Relaxed point defects in CdIn2GeN4 (I-42m)

Each is one defect in a periodic cell, named by the atoms that it adds and removes. Nearby atoms may have rearranged, and its site needn't be the most stable one. Unless it was free, the lattice is the bulk crystal's, which may come from another functional.

N in place of one Ge atom (Cd8Ge7In16N33, charge +2, atomic moments summing to 0.8 μB), loosely relaxed in r2SCAN+rVV10:
64
Lattice="-9.9176 0 0 0 -9.9176 0 -4.9588 -4.9588 9.2343" pbc="T T T"
Cd -4.961 -9.916 0.005
Ge -7.457 -7.453 0.02
Cd -4.959 -4.958 0.04
Cd -0.002 -4.956 0.005
Ge -2.465 -2.461 0.019
N -6.413 -8.547 1.149
N -1.408 -8.509 1.069
N -8.549 -6.406 1.148
N -3.553 -6.364 1.112
N -6.366 -3.551 1.107
N -1.37 -3.504 1.15
N -8.512 -1.405 1.064
N -3.511 -1.369 1.148
In -4.965 -7.445 2.313
In -7.448 -4.961 2.311
In -2.471 -4.952 2.312
In -4.956 -2.468 2.312
In -7.502 -9.955 2.368
In -2.423 -9.879 2.368
In -9.956 -7.495 2.368
In -9.879 -2.415 2.368
N -6.051 -10.996 3.542
N -3.871 -8.838 3.542
N -10.997 -6.047 3.542
N -6.047 -6.043 3.527
N -8.839 -3.867 3.542
N -3.874 -3.871 3.527
N -10.788 -10.784 3.733
N -9.049 -9.044 3.734
Cd -12.384 -12.382 4.624
Cd -7.453 -12.382 4.613
N -9.927 -9.909 4.613
Ge -4.962 -9.916 4.614
Cd -12.386 -7.449 4.612
Cd -7.452 -7.45 4.626
Ge -9.919 -4.956 4.614
Ge -4.961 -4.956 4.616
N -9.053 -10.783 5.503
N -10.78 -9.056 5.501
N -3.874 -10.998 5.687
N -6.046 -8.837 5.69
N -8.837 -6.043 5.688
N -3.873 -6.044 5.705
N -10.998 -3.87 5.689
N -6.047 -3.871 5.707
In -4.967 -12.386 6.924
In -9.957 -12.337 6.863
In -12.344 -9.959 6.863
In -7.498 -9.879 6.862
In -9.877 -7.492 6.862
In -4.955 -7.445 6.923
In -12.389 -4.961 6.922
In -7.45 -4.95 6.925
N -13.472 -13.469 8.124
N -8.552 -13.424 8.088
N -6.41 -11.283 8.087
N -13.427 -8.551 8.083
N -11.284 -6.408 8.082
N -6.365 -6.363 8.124
N -11.321 -11.32 8.165
N -8.514 -8.514 8.164
Ge -7.459 -12.375 9.212
Ge -12.38 -7.454 9.209
Cd -4.96 -4.957 9.204
